Relaxed structures: P63/mmc InSe(0001) on P63/m Ca5P3O12F(11-20)

8 cells of InSe(0001) on 1 of Ca5P3O12F(11-20), with [1-100] along [0001]; the film is strained by +0.2% and −1.6% in the plane and +0.5% along its normal. The learned potential PET-MAD placed the film on the substrate, for up to three pairs of terminations. DFT then relaxed up to 6 Å on each side of the interface, with the rest of the substrate held and the rest of the film rigid, and the same atoms of each slab alone.

The interface (40 Ca, 8 F, 48 In, 96 O, 24 P and 48 Se atoms), relaxed in r2SCAN+rVV10:
264
Lattice="6.8595 0 0 0 16.1424 0 0 0 57.6" pbc="T T F"
O 1.608 7.064 7.053
F 5.157 16.054 7.605
Ca 0.194 10.875 7.737
Ca 0.272 5.38 7.804
O 1.571 12.488 7.984
O 2.693 2.258 8.184
O 0.263 3.023 8.211
O 1.627 9.355 8.169
P 1.679 7.835 8.361
Ca 4.992 1.927 8.539
O 5.145 11.889 8.615
Ca 5.108 14.261 8.808
P 1.65 3.094 8.926
O 1.976 4.596 9.04
O 5.214 5.466 8.981
O 0.422 7.361 9.205
O 2.879 7.522 9.276
P 1.681 13.288 9.27
O 2.904 14.223 9.279
O 0.433 14.187 9.453
Ca 1.7 0.15 9.736
Ca 5.044 7.872 9.873
O 6.422 10.185 9.865
P 5.138 11.068 9.934
O 3.991 10.072 10.072
O 6.323 0.701 10.182
O 3.85 0.718 10.316
O 1.571 2.513 10.37
O 4.938 3.361 10.416
P 5.157 4.889 10.396
O 1.762 12.383 10.538
Ca 1.783 9.987 10.755
Ca 1.785 6.074 10.869
P 5.128 0.262 11.034
O 5.167 12.024 11.143
O 6.467 5.174 11.174
O 4.038 5.598 11.196
O 5.116 14.877 11.22
O 1.719 15.146 11.76
Ca 3.377 2.641 12.022
Ca 6.834 2.762 12.007
F 1.757 8.082 12.024
Ca 0.017 13.444 11.991
Ca 3.42 13.42 12.034
F 5.291 8.092 12.068
O 5.183 1.012 12.371
O 1.743 4.167 12.796
O 0.485 10.831 12.79
O 2.962 10.846 12.805
O 1.715 1.277 12.904
Ca 5.145 10.078 13.111
P 1.715 15.9 13.108
Ca 5.145 6.124 13.215
O 5.145 3.774 13.366
P 1.715 11.287 13.598
O 1.715 12.829 13.632
O 5.145 13.509 13.687
O 0.478 15.449 13.899
O 2.952 15.449 13.899
P 1.715 5.098 14.019
O 0.478 6.008 14.014
O 2.952 6.008 14.014
Ca 1.715 8.131 14.305
Ca 5.145 16.082 14.399
O 3.907 2.063 14.69
O 6.382 2.063 14.69
P 5.145 2.974 14.685
O 3.907 8.765 14.805
O 6.382 8.765 14.805
O 1.715 10.704 15.016
O 5.145 11.384 15.071
P 5.145 12.926 15.105
O 1.715 4.298 15.337
Ca 1.715 1.947 15.488
P 5.145 8.314 15.595
Ca 1.715 14.135 15.592
O 5.145 6.794 15.799
O 5.145 3.91 15.899
O 3.907 13.386 15.891
O 6.382 13.386 15.891
O 1.715 7.086 16.416
F 1.715 0 16.682
F 5.145 0 16.682
Ca 3.434 5.381 16.682
Ca 6.855 5.381 16.682
Ca 0.005 10.762 16.682
Ca 3.425 10.762 16.682
O 5.145 9.056 16.948
O 0.478 2.757 17.472
O 2.952 2.757 17.472
O 1.715 12.232 17.464
O 1.715 9.348 17.564
Ca 5.145 2.007 17.771
P 1.715 7.828 17.768
Ca 5.145 14.195 17.875
O 5.145 11.845 18.026
P 1.715 3.216 18.258
O 1.715 4.758 18.292
O 5.145 5.438 18.347
O 0.478 7.378 18.559
O 2.952 7.378 18.559
P 1.715 13.169 18.679
O 0.478 14.079 18.674
O 2.952 14.079 18.674
Ca 1.715 0.06 18.965
Ca 5.145 8.011 19.059
O 3.907 10.134 19.349
O 6.382 10.134 19.349
P 5.145 11.045 19.344
O 3.907 0.693 19.464
O 6.382 0.693 19.464
O 1.715 2.633 19.676
O 5.145 3.313 19.731
P 5.145 4.855 19.765
O 1.715 12.369 19.997
Ca 1.715 10.018 20.148
P 5.145 0.243 20.255
Ca 1.715 6.064 20.252
O 5.127 14.863 20.439
O 3.913 5.308 20.574
O 6.393 5.291 20.561
O 5.17 11.976 20.568
O 1.778 15.145 21.011
Ca 0 2.721 21.332
Ca 3.45 2.708 21.346
F 1.846 8.052 21.302
F 5.186 8.056 21.344
Ca 3.402 13.384 21.342
Ca 6.805 13.521 21.317
O 5.145 0.986 21.61
O 0.595 10.561 22.134
O 1.711 1.279 22.165
O 1.755 4.128 22.229
O 3.028 10.988 22.2
P 1.711 15.893 22.35
Ca 5.216 10.09 22.468
Ca 5.218 6.127 22.616
O 5.179 3.717 22.77
O 1.478 12.788 22.938
P 1.7 11.259 22.954
O 4.997 13.648 22.97
O 0.422 15.435 23.049
O 2.89 15.461 23.227
O 0.562 6.056 23.321
P 1.726 5.075 23.449
O 2.996 5.977 23.52
Ca 1.627 8.242 23.496
Ca 5.142 16.017 23.657
O 3.915 1.965 24.029
O 6.38 1.946 24.073
P 5.159 2.889 24.092
O 6.321 8.648 24.054
O 3.864 8.82 24.131
O 5.425 11.595 24.337
O 1.738 10.676 24.365
P 5.053 13.086 24.419
Ca 1.714 1.893 24.579
O 1.752 4.244 24.757
Ca 1.528 14.2 24.811
P 5.119 8.33 24.956
O 3.653 13.137 25.106
O 5.06 6.82 25.168
O 6.048 13.977 25.172
O 5.126 3.789 25.308
Ca 3.661 10.785 25.499
Ca 3.621 5.29 25.701
F 1.678 0.058 25.784
O 5.067 9.126 26.26
Se 0.383 9.45 28.144
Se 3.762 15.509 28.147
Se 0.288 1.408 28.173
Se 0.322 5.412 28.152
Se 0.364 13.497 28.185
Se 3.694 3.409 28.292
Se 3.697 7.367 28.272
Se 3.771 11.47 28.417
In 6.075 7.447 29.419
In 2.574 1.317 29.472
In 6.064 3.413 29.474
In 6.182 11.451 29.488
In 2.62 13.574 29.523
In 6.042 15.512 29.451
In 2.54 5.407 29.591
In 2.576 9.4 29.555
In 6.065 7.438 32.244
In 2.629 1.377 32.27
In 6.064 3.405 32.27
In 2.624 5.413 32.329
In 2.635 9.445 32.309
In 6.074 11.469 32.278
In 2.632 13.497 32.294
In 6.064 15.506 32.26
Se 0.329 1.381 33.562
Se 3.759 3.399 33.562
Se 0.329 5.417 33.562
Se 3.759 7.434 33.562
Se 0.329 9.452 33.562
Se 3.759 11.47 33.562
Se 0.329 13.488 33.562
Se 3.759 15.506 33.562
Se 2.637 1.381 36.699
Se 6.067 3.399 36.699
Se 2.637 5.417 36.699
Se 6.067 7.434 36.699
Se 2.637 9.452 36.699
Se 6.067 11.47 36.699
Se 2.637 13.488 36.699
Se 6.067 15.506 36.699
In 0.334 1.381 37.983
In 3.763 3.399 37.983
In 0.334 5.417 37.983
In 3.763 7.435 37.983
In 0.334 9.453 37.983
In 3.763 11.47 37.983
In 0.334 13.488 37.983
In 3.763 15.506 37.983
In 0.331 1.388 40.775
In 3.761 3.406 40.775
In 0.331 5.424 40.775
In 3.761 7.441 40.775
In 0.331 9.459 40.775
In 3.761 11.477 40.775
In 0.331 13.495 40.775
In 3.761 15.513 40.775
Se 2.635 1.388 42.057
Se 6.065 3.406 42.057
Se 2.635 5.424 42.057
Se 6.065 7.442 42.057
Se 2.635 9.46 42.057
Se 6.065 11.477 42.057
Se 2.635 13.495 42.057
Se 6.065 15.513 42.057
Se 0.327 1.386 45.199
Se 3.756 3.404 45.199
Se 0.327 5.421 45.199
Se 3.756 7.439 45.199
Se 0.327 9.457 45.199
Se 3.756 11.475 45.199
Se 0.327 13.492 45.199
Se 3.756 15.51 45.199
In 2.631 1.386 46.478
In 6.06 3.403 46.478
In 2.631 5.421 46.478
In 6.06 7.439 46.478
In 2.631 9.457 46.478
In 6.06 11.475 46.478
In 2.631 13.492 46.478
In 6.06 15.51 46.478
In 2.637 1.38 49.273
In 6.066 3.398 49.273
In 2.637 5.416 49.273
In 6.066 7.434 49.273
In 2.637 9.451 49.273
In 6.066 11.469 49.273
In 2.637 13.487 49.273
In 6.066 15.505 49.273
Se 0.335 1.379 50.557
Se 3.765 3.397 50.557
Se 0.335 5.414 50.557
Se 3.765 7.432 50.557
Se 0.335 9.45 50.557
Se 3.765 11.468 50.557
Se 0.335 13.486 50.557
Se 3.765 15.503 50.557

The strained slab of P63/mmc InSe(0001) alone (48 In and 48 Se atoms), relaxed in r2SCAN+rVV10:
96
Lattice="6.8595 0 0 0 16.1424 0 0 0 35.84" pbc="T T F"
Se 0.346 1.405 6.744
Se 3.775 3.422 6.744
Se 0.346 5.44 6.744
Se 3.776 7.457 6.744
Se 0.346 9.475 6.744
Se 3.775 11.493 6.744
Se 0.346 13.511 6.744
Se 3.776 15.529 6.744
In 2.648 1.404 8.03
In 6.077 3.422 8.03
In 2.648 5.44 8.03
In 6.078 7.458 8.03
In 2.648 9.475 8.029
In 6.077 11.493 8.03
In 2.648 13.512 8.029
In 6.078 15.53 8.03
In 2.643 1.409 10.822
In 6.072 3.427 10.822
In 2.642 5.444 10.822
In 6.072 7.463 10.822
In 2.642 9.48 10.822
In 6.072 11.498 10.822
In 2.642 13.517 10.822
In 6.073 15.534 10.822
Se 0.339 1.409 12.101
Se 3.768 3.427 12.101
Se 0.339 5.445 12.101
Se 3.768 7.463 12.101
Se 0.339 9.48 12.101
Se 3.768 11.498 12.101
Se 0.339 13.516 12.101
Se 3.768 15.534 12.101
Se 2.647 1.409 15.239
Se 6.077 3.427 15.239
Se 2.647 5.445 15.239
Se 6.077 7.463 15.239
Se 2.647 9.48 15.239
Se 6.077 11.498 15.239
Se 2.647 13.516 15.239
Se 6.077 15.534 15.239
In 0.343 1.409 16.523
In 3.773 3.427 16.523
In 0.343 5.445 16.523
In 3.773 7.463 16.523
In 0.343 9.481 16.523
In 3.773 11.498 16.523
In 0.343 13.516 16.523
In 3.773 15.534 16.523
In 0.341 1.416 19.315
In 3.771 3.434 19.315
In 0.341 5.452 19.315
In 3.771 7.47 19.315
In 0.341 9.487 19.315
In 3.771 11.505 19.315
In 0.341 13.523 19.315
In 3.771 15.541 19.315
Se 2.645 1.417 20.597
Se 6.075 3.434 20.597
Se 2.645 5.452 20.597
Se 6.075 7.47 20.597
Se 2.645 9.488 20.597
Se 6.075 11.505 20.597
Se 2.645 13.523 20.597
Se 6.075 15.541 20.597
Se 0.336 1.414 23.739
Se 3.766 3.432 23.739
Se 0.336 5.449 23.739
Se 3.766 7.467 23.739
Se 0.336 9.485 23.739
Se 3.766 11.503 23.739
Se 0.336 13.521 23.739
Se 3.766 15.539 23.739
In 2.64 1.414 25.018
In 6.07 3.432 25.018
In 2.64 5.449 25.018
In 6.07 7.467 25.018
In 2.64 9.485 25.018
In 6.07 11.503 25.018
In 2.64 13.521 25.018
In 6.07 15.538 25.018
In 2.646 1.409 27.812
In 6.076 3.426 27.812
In 2.646 5.444 27.812
In 6.076 7.462 27.812
In 2.646 9.48 27.812
In 6.076 11.498 27.812
In 2.646 13.515 27.812
In 6.076 15.533 27.812
Se 0.345 1.407 29.096
Se 3.774 3.425 29.096
Se 0.345 5.443 29.096
Se 3.774 7.46 29.096
Se 0.345 9.478 29.096
Se 3.774 11.496 29.096
Se 0.345 13.514 29.096
Se 3.774 15.532 29.096
